Relaxed structures from a DFT study of an O vacancy holding one H in amorphous In-Ga-Zn oxide (In:Ga:Zn = 5:1:3)

They can include metastable forms and reference structures, such as a clean host or a free molecule. Learned potentials proposed many of the starting structures, and made any amorphous part.

A periodic cell (Ga8HIn40O95Zn24, charge +1), relaxed in r2SCAN:
168
Lattice="12.8931 0 0 0 12.8931 0 0 0 12.8931" pbc="T T T"
In 1.035 10.566 0.021
O 3.918 4.04 0.068
In 9.8 8.445 0.058
In 5.719 10.243 0.156
In 6.395 6.831 0.304
O 11.484 1.408 0.398
O 1.486 2.611 0.502
Zn 2.753 5.577 0.516
O 8.815 12.573 0.601
Zn 0.248 4.129 0.676
O 4.269 6.876 0.715
O 4.748 11.987 0.661
O 1.954 12.295 0.819
O 6.05 1.947 1.115
O 8.244 7.275 1.145
O 0.11 9.157 1.093
O 6.984 4.826 1.226
Zn 7.976 1.37 1.327
O 9.368 2.792 1.338
In 3.377 2.354 1.376
In 9.169 4.978 1.356
O 1.051 5.738 1.4
O 7.225 10.205 1.596
Zn 0.882 7.576 1.805
O 4.554 9.549 1.83
O 10.563 6.398 2.028
O 9.971 9.4 2.012
In 8.877 11.286 2.241
In 3.631 11.845 2.337
O 12.193 3.764 2.44
Ga 4.174 7.796 2.362
In 11.113 1.849 2.451
Zn 11.823 9.509 2.576
O 3.825 0.97 2.879
O 2.682 3.664 2.873
O 2.446 7.828 2.933
O 5.391 6.604 3.123
In 9.117 7.613 3.123
O 10.035 0.003 3.205
O 7.399 0.84 3.203
O 0.14 1.18 3.23
Zn 5.632 1.565 3.155
In 6.634 4.977 3.281
In 12.051 5.738 3.307
In 6.16 9.794 3.349
O 8.655 5.313 3.497
O 12.508 7.815 3.471
In 0.899 3.126 3.7
O 2.312 11.21 3.843
O 5.498 3.394 3.957
O 5.276 11.594 3.97
O 12.001 10.727 4.134
Zn 3.749 4.322 4.228
O 7.327 8.222 4.249
Zn 2.731 9.371 4.248
Ga 8.731 1.364 4.325
O 10.263 2.422 4.339
O 4.568 8.743 4.324
O 8.358 10.845 4.302
In 0.531 12.407 4.402
O 0.904 5.306 4.538
Zn 2.069 6.803 4.572
Ga 5.403 7.193 4.992
O 10.069 8.231 5.001
In 10.294 11.828 5.034
In 9.409 4.204 5.13
O 11.197 5.237 5.216
Zn 6.83 12.191 5.203
O 3.777 6.079 5.272
In 12.243 8.704 5.345
O 7.86 2.808 5.444
O 6.533 5.602 5.449
In 3.725 12.092 5.4
O 1.525 8.48 5.511
O 8.592 0.16 5.772
O 1.984 0.256 5.778
O 0.753 2.961 5.821
In 8.278 9.305 5.809
O 11.918 12.876 5.965
O 5.283 0.407 6.062
O 3.73 3.5 6.104
In 5.955 3.58 6.095
Zn 2.425 2.052 6.429
Zn 10.194 6.776 6.371
In 0.143 5.205 6.538
O 3.671 10.372 6.627
H 9.852 10.623 6.606
In 12.039 2.017 6.67
O 5.786 7.982 6.708
O 6.82 10.713 6.776
Ga 3.563 5.201 6.927
O 12.572 10.062 6.913
O 9.049 5.273 6.985
O 12.048 7.125 6.975
Zn 8.28 1.634 7.07
In 7.191 6.426 7.316
In 1.763 9.547 7.263
Ga 5.277 9.68 7.264
O 10.14 2.254 7.437
O 8.679 8.04 7.434
O 1.975 5.712 7.596
Zn 12.694 12.019 7.637
O 6.355 2.362 7.741
O 5.238 5.119 7.745
Ga 5.028 1.037 7.766
Zn 10.829 10.183 7.867
O 3.28 1.469 8.127
O 12.203 4.008 8.064
Zn 7.452 11.895 8.312
O 12.846 1.107 8.436
O 1.44 11.314 8.537
In 10.046 4.079 8.568
O 8.435 0.678 8.807
Zn 11.647 7.309 8.864
O 2.211 8.44 8.93
O 11.251 11.716 9.035
O 5.884 0.083 9.068
O 5.071 9.779 9.121
In 1.913 0.358 9.207
In 10.551 0.789 9.249
O 6.97 6.883 9.349
O 10.766 8.968 9.331
O 8.067 4.032 9.441
In 8.675 8.658 9.489
O 8.131 10.64 9.615
O 10.355 5.864 9.736
In 2.092 6.36 9.681
In 7.093 2.131 9.785
In 5.429 5.139 9.813
In 0.128 3.272 9.95
Zn 5.5 8.122 9.982
O 2.06 4.227 10.06
O 0.018 6.618 10.114
In 2.312 10.087 10.138
Zn 5.2 11.492 10.053
O 10.869 2.712 10.162
O 4.125 6.699 10.23
O 3.273 12.005 10.377
O 5.236 3.171 10.525
Zn 11.524 10.501 10.637
In 8.393 5.724 10.712
O 1.339 1.614 10.801
O 0.351 9.558 11.068
O 9.86 0.4 11.195
In 3.136 2.927 11.229
O 8.646 7.743 11.335
Ga 11.304 5.634 11.383
In 8.482 11.716 11.402
O 6.51 5.422 11.631
Ga 0.247 7.774 11.601
O 6.401 11.826 11.634
O 7.673 2.23 11.812
O 12.428 4.255 11.778
O 1.928 7.065 11.92
O 5.686 8.492 11.942
O 10.084 10.415 12.043
In 9.882 2.483 12.076
Zn 3.633 8.012 12.1
O 2.974 9.898 12.128
O 12.566 11.989 12.133
O 9.698 4.779 12.183
O 3.919 1.347 12.343
O 11.484 7.276 12.274
Zn 3.304 12.371 12.251
In 6.094 3.559 12.629
Zn 5.767 0.536 12.69
In 0.584 0.902 12.752
Zn 10.769 12.456 12.768

A periodic cell (Ga8HIn40O95Zn24, charge +1), relaxed in HSE06:
168
Lattice="12.8931 0 0 0 12.8931 0 0 0 12.8931" pbc="T T T"
In 9.782 8.445 0.033
O 3.934 4.012 0.054
In 0.974 10.59 0.056
In 5.772 10.239 0.185
In 6.398 6.831 0.253
O 11.486 1.444 0.396
Zn 2.78 5.583 0.44
O 1.458 2.617 0.5
O 8.832 12.555 0.608
Zn 0.239 4.146 0.693
O 4.291 6.859 0.708
O 4.717 11.933 0.669
O 1.923 12.314 0.825
O 6.1 1.932 1.069
O 8.224 7.301 1.119
O 0.131 9.157 1.133
O 6.974 4.845 1.223
Zn 8.01 1.362 1.32
O 9.377 2.812 1.312
O 1.094 5.749 1.328
In 3.327 2.386 1.364
In 9.15 4.979 1.355
O 7.23 10.243 1.638
Zn 0.878 7.551 1.831
O 4.612 9.461 1.807
O 10.536 6.386 2.05
O 9.973 9.396 1.991
In 8.896 11.285 2.256
In 3.609 11.917 2.341
In 11.116 1.871 2.446
Ga 4.179 7.748 2.367
O 12.194 3.793 2.465
Zn 11.816 9.493 2.594
O 3.853 1.018 2.825
O 2.658 3.647 2.906
O 2.456 7.808 2.94
Zn 5.657 1.614 3.108
In 9.107 7.636 3.098
O 10.052 0.014 3.191
O 7.405 0.852 3.193
O 5.347 6.567 3.176
O 0.125 1.203 3.255
In 6.634 4.996 3.282
In 6.128 9.777 3.347
In 11.993 5.737 3.362
O 8.64 5.314 3.497
O 12.505 7.794 3.494
In 0.877 3.144 3.727
O 2.323 11.218 3.819
O 5.519 3.412 3.961
O 5.263 11.584 3.957
O 12.018 10.738 4.138
Zn 3.759 4.304 4.235
O 7.356 8.259 4.212
Zn 2.725 9.369 4.214
Ga 8.725 1.375 4.315
O 10.215 2.459 4.281
O 4.562 8.735 4.338
O 8.429 10.863 4.312
In 0.537 12.42 4.395
O 0.867 5.313 4.564
Zn 2.045 6.806 4.589
Ga 5.339 7.167 5.026
O 10.084 8.222 4.989
In 10.314 11.855 5.021
In 9.383 4.211 5.13
O 11.179 5.209 5.247
Zn 6.84 12.183 5.201
O 3.741 6.062 5.302
In 12.251 8.709 5.355
In 3.739 12.056 5.412
O 7.857 2.815 5.463
O 6.524 5.606 5.461
O 1.528 8.505 5.512
O 2.014 0.245 5.736
O 8.603 0.175 5.755
O 0.758 2.952 5.838
In 8.306 9.311 5.778
O 11.934 12.883 5.959
O 5.285 0.363 6.081
O 3.746 3.484 6.107
In 5.964 3.586 6.109
Zn 2.446 2.029 6.419
Zn 10.199 6.772 6.362
In 0.144 5.198 6.566
O 3.684 10.362 6.643
H 9.858 10.636 6.587
In 12.08 2.003 6.718
O 5.772 7.965 6.706
O 6.839 10.697 6.75
Ga 3.559 5.17 6.945
O 12.584 10.046 6.923
O 9.049 5.279 6.987
O 12.051 7.112 6.976
Zn 8.306 1.636 7.062
In 7.199 6.439 7.302
In 1.781 9.548 7.269
Ga 5.301 9.672 7.257
O 10.176 2.256 7.44
O 8.66 8.06 7.419
O 1.977 5.682 7.623
Zn 12.687 12.008 7.645
O 6.349 2.349 7.743
O 5.242 5.088 7.738
Ga 5.041 1.015 7.773
Zn 10.832 10.178 7.86
O 3.289 1.437 8.124
O 12.227 3.999 8.093
Zn 7.456 11.883 8.315
O 12.862 1.065 8.441
O 1.442 11.317 8.534
In 10.068 4.073 8.564
O 8.443 0.691 8.797
Zn 11.653 7.303 8.87
O 2.211 8.469 8.949
O 11.233 11.717 9.033
O 5.895 0.059 9.069
O 5.15 9.767 9.104
In 1.919 0.355 9.21
In 10.544 0.784 9.262
O 6.977 6.864 9.33
O 10.744 8.953 9.313
O 8.097 4.029 9.421
In 8.658 8.665 9.471
O 8.148 10.645 9.623
O 10.371 5.847 9.738
In 2.107 6.371 9.691
In 7.12 2.142 9.768
In 5.447 5.114 9.793
In 0.139 3.303 9.993
Zn 5.464 8.093 9.972
O 2.062 4.235 10.116
O 0.038 6.632 10.118
Zn 5.189 11.474 10.053
O 10.888 2.697 10.165
O 4.139 6.648 10.166
In 2.226 10.104 10.161
O 3.259 11.986 10.37
O 5.252 3.16 10.521
Zn 11.469 10.477 10.624
In 8.398 5.72 10.682
O 1.341 1.619 10.793
O 0.304 9.572 11.092
O 9.836 0.402 11.194
In 3.164 2.906 11.215
O 8.644 7.735 11.304
Ga 11.284 5.649 11.4
In 8.477 11.715 11.407
O 6.523 5.409 11.61
Ga 0.252 7.78 11.599
O 6.402 11.806 11.657
O 7.711 2.282 11.773
O 12.402 4.271 11.79
O 1.961 7.125 11.884
O 5.653 8.508 11.941
O 10.048 10.394 12.029
In 9.886 2.509 12.064
O 2.889 9.954 12.146
O 9.681 4.807 12.185
Zn 3.616 8.114 12.201
O 12.544 12.013 12.164
O 11.483 7.291 12.274
Zn 3.278 12.325 12.255
O 3.884 1.323 12.353
In 6.122 3.554 12.618
Zn 5.713 0.507 12.71
In 0.576 0.916 12.742
Zn 10.755 12.499 12.773

A periodic cell (Ga8In40O96Zn24), relaxed in r2SCAN:
168
Lattice="12.8931 0 0 0 12.8931 0 0 0 12.8931" pbc="T T T"
O 3.881 4.05 0.049
In 1.069 10.536 0.01
In 9.79 8.41 0.094
In 5.663 10.235 0.154
O 11.476 1.391 0.371
In 6.373 6.821 0.36
O 1.445 2.595 0.492
Zn 2.724 5.589 0.506
O 8.804 12.538 0.596
Zn 0.225 4.116 0.679
O 4.245 6.887 0.73
O 4.74 12.009 0.664
O 1.961 12.282 0.785
O 6.007 1.954 1.052
O 0.105 9.183 1.121
Zn 7.947 1.365 1.228
O 6.98 4.801 1.245
O 8.234 7.248 1.168
In 3.342 2.366 1.347
O 9.356 2.774 1.285
In 9.16 4.949 1.382
O 1.01 5.746 1.376
O 7.198 10.145 1.556
Zn 0.851 7.579 1.818
O 4.513 9.589 1.849
O 10.551 6.392 2.016
O 9.942 9.38 2.044
In 8.821 11.267 2.249
In 3.622 11.85 2.348
In 11.089 1.816 2.416
O 12.168 3.753 2.437
Ga 4.172 7.825 2.375
Zn 11.796 9.53 2.588
O 2.628 3.669 2.849
O 3.788 0.991 2.85
O 2.433 7.834 2.926
O 7.352 0.835 3.077
Zn 5.601 1.591 3.083
O 5.423 6.625 3.087
O 0.111 1.166 3.228
In 9.087 7.576 3.157
O 10.019 12.823 3.197
In 6.652 4.97 3.311
In 12.019 5.728 3.313
In 6.185 9.835 3.376
O 8.676 5.299 3.537
O 12.486 7.809 3.469
In 0.866 3.111 3.705
O 2.272 11.219 3.85
O 5.435 3.411 3.903
O 5.188 11.617 3.979
Ga 8.621 1.394 4.236
O 10.159 2.412 4.194
Zn 3.709 4.35 4.184
Zn 2.722 9.38 4.247
O 11.971 10.731 4.164
O 8.095 10.848 4.223
O 7.305 8.188 4.312
O 4.568 8.753 4.304
In 0.49 12.404 4.418
O 0.887 5.301 4.53
Zn 2.042 6.808 4.557
Ga 5.426 7.217 4.971
O 10.065 8.234 5.001
In 10.247 11.888 5.088
In 9.431 4.129 5.216
O 11.188 5.229 5.228
O 3.763 6.093 5.233
Zn 6.744 12.175 5.243
O 7.758 2.841 5.308
In 12.217 8.722 5.335
O 6.487 5.604 5.446
In 3.675 12.089 5.435
O 1.504 8.477 5.497
O 8.483 0.223 5.694
O 1.94 0.263 5.804
O 0.722 2.958 5.83
In 8.298 9.351 5.824
O 11.898 0.026 5.999
O 3.693 3.517 6.073
In 5.904 3.584 6.061
O 5.23 0.365 6.162
Zn 2.41 2.063 6.431
Zn 10.159 6.79 6.373
In 0.124 5.204 6.531
O 3.638 10.347 6.628
In 11.997 2.052 6.719
O 5.697 7.958 6.741
O 6.758 10.7 6.769
O 9.591 10.795 6.768
Ga 3.55 5.228 6.892
O 12.59 10.067 6.909
Zn 8.262 1.695 7.002
O 10.033 2.635 7.032
O 8.993 5.327 6.988
O 12.026 7.127 6.977
In 7.156 6.453 7.307
In 1.747 9.524 7.262
Ga 5.256 9.681 7.276
O 8.646 8.037 7.462
O 1.961 5.722 7.579
Zn 12.695 12.007 7.636
O 6.398 2.386 7.695
O 5.203 5.113 7.739
Ga 5.047 1.073 7.839
Zn 10.911 10.094 7.947
Zn 8.131 11.697 7.977
O 3.266 1.504 8.137
O 12.201 4.012 8.085
O 12.758 1.114 8.477
In 10.005 4.105 8.55
O 1.46 11.319 8.531
O 8.611 0.645 8.651
Zn 11.644 7.254 8.867
O 2.201 8.427 8.929
O 5.016 9.802 9.143
O 11.358 11.647 9.129
In 1.944 0.339 9.216
O 5.864 0.36 9.301
In 10.638 0.682 9.349
O 6.941 6.86 9.361
O 10.801 8.9 9.419
O 8.054 4.014 9.467
In 8.704 8.642 9.502
O 8.102 10.622 9.61
O 10.341 5.85 9.747
In 2.093 6.348 9.667
In 7.109 2.087 9.774
In 5.431 5.16 9.805
In 0.111 3.261 9.946
Zn 5.398 11.536 9.947
Zn 5.518 8.14 9.994
O 10.819 2.676 10.09
O 2.036 4.22 10.053
O 0.019 6.574 10.121
In 2.436 10.085 10.105
O 4.117 6.718 10.226
O 3.342 12.003 10.342
O 5.232 3.209 10.522
In 8.371 5.719 10.731
Zn 11.569 10.45 10.713
O 1.319 1.595 10.783
O 0.417 9.533 11.072
O 9.827 0.369 11.222
In 3.147 2.928 11.189
O 8.644 7.73 11.349
Ga 11.29 5.626 11.396
In 8.474 11.655 11.422
Ga 0.258 7.753 11.587
O 6.49 5.441 11.654
O 6.409 11.793 11.652
O 7.682 2.225 11.804
O 12.366 4.198 11.778
O 1.933 7.037 11.913
O 5.691 8.473 11.952
In 9.879 2.494 12.05
Zn 3.643 7.98 12.076
O 3.023 9.885 12.12
O 10.08 10.371 12.065
O 9.684 4.783 12.191
O 12.543 11.95 12.165
Zn 3.322 12.353 12.218
O 3.883 1.348 12.314
O 11.496 7.267 12.279
Zn 5.738 0.533 12.635
In 6.078 3.574 12.61
In 0.58 0.87 12.741
Zn 10.748 12.43 12.8

A periodic cell (Ga8HIn40O95Zn24, charge +1), relaxed in r2SCAN:
168
Lattice="12.8931 0 0 0 12.8931 0 0 0 12.8931" pbc="T T T"
In 9.775 8.477 0.042
In 0.937 10.625 0.026
O 4.006 3.983 0.142
In 5.733 10.236 0.15
In 6.318 6.795 0.299
O 11.488 1.464 0.415
O 1.526 2.687 0.494
Zn 0.246 4.2 0.614
O 4.724 11.96 0.694
O 8.89 12.566 0.667
O 4.203 6.816 0.774
O 1.92 12.333 0.866
Zn 2.889 5.335 1.019
O 0.061 9.138 1.035
O 6.079 1.905 1.117
O 8.193 7.268 1.078
O 6.986 4.814 1.212
Zn 8.002 1.36 1.331
O 9.372 2.807 1.34
In 9.174 4.986 1.313
In 3.407 2.308 1.382
O 1.071 5.768 1.391
O 7.259 10.213 1.55
Zn 0.94 7.618 1.762
O 4.6 9.496 1.801
O 10.54 6.429 2.007
O 9.933 9.396 2.046
In 8.85 11.3 2.349
O 12.219 3.812 2.414
Ga 4.21 7.79 2.408
In 3.574 11.885 2.358
In 11.137 1.915 2.451
Zn 11.811 9.484 2.563
O 2.731 3.81 2.787
O 3.815 1.012 2.923
O 2.47 7.842 2.944
In 9.015 7.581 3.035
O 5.376 6.52 3.124
O 7.433 0.807 3.206
O 0.162 1.231 3.204
Zn 5.664 1.531 3.164
In 6.658 4.918 3.272
In 12.048 5.776 3.282
In 6.161 9.857 3.317
O 12.59 7.811 3.435
O 10.022 12.732 3.444
O 8.667 5.29 3.467
In 0.939 3.187 3.669
O 2.269 11.202 3.852
O 5.142 11.619 3.948
O 5.5 3.366 3.959
O 12.083 10.66 4.127
Zn 3.782 4.341 4.239
O 7.334 8.145 4.236
O 10.269 2.38 4.32
O 4.62 8.724 4.294
Zn 2.788 9.391 4.277
O 7.912 10.794 4.309
Ga 8.805 1.219 4.351
In 0.474 12.416 4.379
O 0.917 5.318 4.521
Zn 2.114 6.791 4.564
O 10.233 8.124 4.841
Ga 5.475 7.181 4.961
In 9.418 4.168 5.106
H 9.982 9.033 5.087
O 11.181 5.257 5.184
Zn 6.721 12.252 5.212
O 3.821 6.107 5.303
In 12.439 8.712 5.308
In 10.279 11.65 5.328
O 7.869 2.788 5.436
O 6.562 5.601 5.445
In 3.658 12.127 5.407
O 1.643 8.451 5.556
O 8.513 0.111 5.841
O 1.936 0.3 5.75
O 0.748 2.989 5.797
In 7.842 9.349 5.935
O 11.945 0.001 5.984
O 5.218 0.453 6.063
O 3.726 3.523 6.098
In 5.968 3.565 6.089
Zn 2.414 2.074 6.424
Zn 10.223 6.762 6.397
In 0.16 5.197 6.526
O 3.617 10.386 6.625
In 12.054 2.022 6.684
O 5.921 8.126 6.656
Ga 3.574 5.22 6.946
O 12.081 7.135 6.923
O 12.595 10.046 6.911
O 6.645 10.829 6.908
O 9.061 5.259 6.962
Zn 8.264 1.642 7.066
In 7.217 6.388 7.32
O 8.722 8.032 7.301
In 1.75 9.565 7.311
O 10.131 2.262 7.418
Ga 5.167 9.718 7.362
O 1.976 5.701 7.614
Zn 10.684 10.222 7.627
Zn 12.68 12.004 7.645
O 5.283 5.128 7.714
Ga 4.998 1.052 7.787
O 6.328 2.369 7.752
O 12.185 4.015 8.044
O 3.244 1.474 8.126
Zn 7.439 11.956 8.367
O 12.824 1.152 8.494
In 10.012 4.081 8.56
O 1.41 11.34 8.57
O 8.416 0.726 8.831
Zn 11.643 7.364 8.807
O 11.149 11.714 8.92
O 2.197 8.447 8.958
O 5.849 0.12 9.111
In 1.899 0.37 9.245
In 10.534 0.797 9.246
O 10.703 9.013 9.156
O 4.962 9.763 9.202
O 7.007 6.996 9.312
O 7.975 4.103 9.409
In 8.635 8.665 9.429
O 8.077 10.644 9.635
O 10.316 5.889 9.686
In 2.069 6.363 9.727
In 7.079 2.142 9.793
In 5.457 5.06 9.783
In 0.115 3.247 9.921
Zn 5.409 8.066 10.019
O 10.826 2.731 10.141
O 2.032 4.223 10.086
O 4.134 6.592 10.113
O 12.841 6.639 10.096
Zn 5.183 11.507 10.077
In 2.284 10.083 10.18
O 3.259 12 10.392
Zn 11.423 10.467 10.48
O 5.217 3.131 10.554
In 8.384 5.776 10.711
O 1.333 1.627 10.833
O 0.262 9.648 11.019
O 9.856 0.401 11.202
In 3.103 2.95 11.292
Ga 11.317 5.675 11.309
O 8.641 7.797 11.306
In 8.488 11.708 11.433
O 6.501 5.424 11.606
Ga 0.18 7.866 11.556
O 12.393 4.258 11.741
O 6.403 11.83 11.658
O 7.709 2.262 11.803
O 1.878 7.24 11.789
O 5.556 8.459 11.973
O 10.1 10.413 11.998
In 9.896 2.51 12.071
O 9.697 4.802 12.149
O 11.444 7.303 12.242
O 2.885 9.977 12.199
O 12.561 12.085 12.152
Zn 3.52 8.066 12.285
Zn 3.27 12.315 12.28
O 3.884 1.313 12.357
In 6.13 3.534 12.626
Zn 5.724 0.51 12.71
In 0.595 0.962 12.794
Zn 10.777 12.48 12.78

A periodic cell (Ga8HIn40O95Zn24, charge +1), relaxed in HSE06:
168
Lattice="12.8931 0 0 0 12.8931 0 0 0 12.8931" pbc="T T T"
O 3.951 4.029 0.039
In 9.788 8.465 0.032
In 0.907 10.622 0.054
In 6.367 6.839 0.219
In 5.769 10.257 0.172
O 11.484 1.462 0.413
Zn 2.791 5.598 0.398
O 1.449 2.659 0.521
Zn 0.241 4.195 0.668
O 4.282 6.861 0.694
O 4.686 11.928 0.699
O 8.901 12.545 0.689
O 1.884 12.334 0.856
O 6.132 1.939 1.064
O 8.204 7.29 1.062
O 0.09 9.138 1.087
O 6.975 4.853 1.189
Zn 8.031 1.361 1.32
O 9.387 2.828 1.298
In 9.154 4.989 1.314
O 1.113 5.786 1.266
In 3.323 2.453 1.374
O 7.257 10.226 1.575
Zn 0.911 7.574 1.823
O 4.651 9.413 1.765
O 10.516 6.408 2.044
O 9.934 9.384 2.045
In 11.144 1.97 2.424
Ga 4.208 7.732 2.373
In 8.84 11.278 2.371
In 3.536 11.995 2.361
O 12.214 3.846 2.464
Zn 11.806 9.47 2.589
O 3.85 1.09 2.815
O 2.658 3.71 2.924
O 2.483 7.824 2.939
In 9.004 7.593 3.025
Zn 5.681 1.6 3.099
O 7.431 0.826 3.178
O 5.317 6.486 3.157
O 0.095 1.236 3.259
In 6.647 4.952 3.252
In 6.116 9.862 3.311
In 11.975 5.767 3.371
O 8.647 5.271 3.466
O 12.574 7.778 3.467
O 9.995 12.651 3.488
In 0.888 3.169 3.744
O 2.258 11.221 3.825
O 5.088 11.63 3.922
O 5.525 3.399 3.958
O 10.192 2.381 4.235
Zn 3.793 4.345 4.239
O 7.333 8.138 4.206
Zn 2.777 9.392 4.213
O 12.111 10.639 4.153
Ga 8.805 1.165 4.325
O 4.615 8.733 4.3
O 7.837 10.782 4.313
In 0.46 12.413 4.388
O 0.867 5.333 4.569
Zn 2.099 6.785 4.569
O 10.236 8.108 4.847
Ga 5.438 7.18 4.968
In 9.383 4.147 5.108
H 9.988 9.004 5.122
O 11.151 5.198 5.232
Zn 6.699 12.239 5.235
O 3.8 6.108 5.322
In 12.447 8.712 5.326
In 10.283 11.631 5.362
In 3.647 12.096 5.414
O 7.858 2.791 5.473
O 6.552 5.618 5.451
O 1.646 8.475 5.54
O 1.956 0.316 5.705
O 8.504 0.106 5.835
O 0.745 2.984 5.858
In 7.808 9.336 5.908
O 11.95 12.875 5.997
O 5.195 0.405 6.095
O 3.762 3.518 6.117
In 5.984 3.579 6.095
Zn 2.452 2.068 6.42
Zn 10.225 6.749 6.401
In 0.166 5.18 6.57
O 5.917 8.134 6.647
O 3.615 10.387 6.643
In 12.095 1.981 6.744
Ga 3.592 5.208 6.949
O 12.083 7.107 6.939
O 12.609 10.006 6.947
O 6.658 10.818 6.916
O 9.056 5.263 6.974
Zn 8.298 1.64 7.054
In 7.231 6.408 7.3
O 8.713 8.066 7.29
In 1.77 9.546 7.31
O 10.171 2.274 7.41
Ga 5.175 9.729 7.36
O 1.998 5.682 7.629
Zn 10.686 10.185 7.649
O 5.301 5.134 7.715
Zn 12.656 11.964 7.672
Ga 5.005 1.042 7.802
O 6.314 2.368 7.759
O 3.247 1.459 8.143
O 12.224 4.005 8.102
Zn 7.452 11.948 8.385
O 12.811 1.069 8.51
In 10.047 4.072 8.556
O 1.42 11.333 8.568
O 8.439 0.736 8.816
Zn 11.677 7.342 8.839
O 11.131 11.685 8.949
O 2.21 8.47 8.979
O 5.867 0.115 9.121
In 1.888 0.366 9.236
O 10.698 8.975 9.173
O 4.989 9.776 9.191
In 10.54 0.772 9.273
O 7.036 7 9.291
O 8.025 4.096 9.391
In 8.632 8.665 9.431
O 10.365 5.861 9.702
In 2.109 6.372 9.699
O 8.087 10.637 9.659
In 7.112 2.154 9.77
In 5.475 5.063 9.765
In 0.126 3.299 9.988
Zn 5.423 8.073 9.988
O 2.045 4.244 10.138
O 4.161 6.588 10.072
O 0.021 6.652 10.119
Zn 5.174 11.515 10.09
O 10.848 2.705 10.152
In 2.231 10.117 10.18
O 3.242 12.012 10.396
O 5.243 3.138 10.53
Zn 11.412 10.415 10.5
In 8.408 5.761 10.676
O 1.335 1.64 10.815
O 0.269 9.598 11.064
O 9.827 0.393 11.21
In 3.155 2.907 11.218
O 8.673 7.764 11.29
Ga 11.297 5.675 11.358
In 8.483 11.696 11.454
O 6.522 5.43 11.57
Ga 0.249 7.812 11.601
O 6.404 11.839 11.686
O 7.733 2.324 11.759
O 12.377 4.271 11.775
O 1.98 7.18 11.843
O 5.614 8.522 11.928
O 10.078 10.387 12.003
In 9.889 2.521 12.054
O 9.687 4.825 12.158
O 2.835 10.009 12.184
O 12.55 12.072 12.152
O 11.48 7.302 12.262
Zn 3.584 8.203 12.296
Zn 3.248 12.326 12.287
O 3.857 1.333 12.384
In 6.135 3.559 12.602
Zn 5.672 0.51 12.749
In 0.581 0.951 12.768
Zn 10.767 12.493 12.784
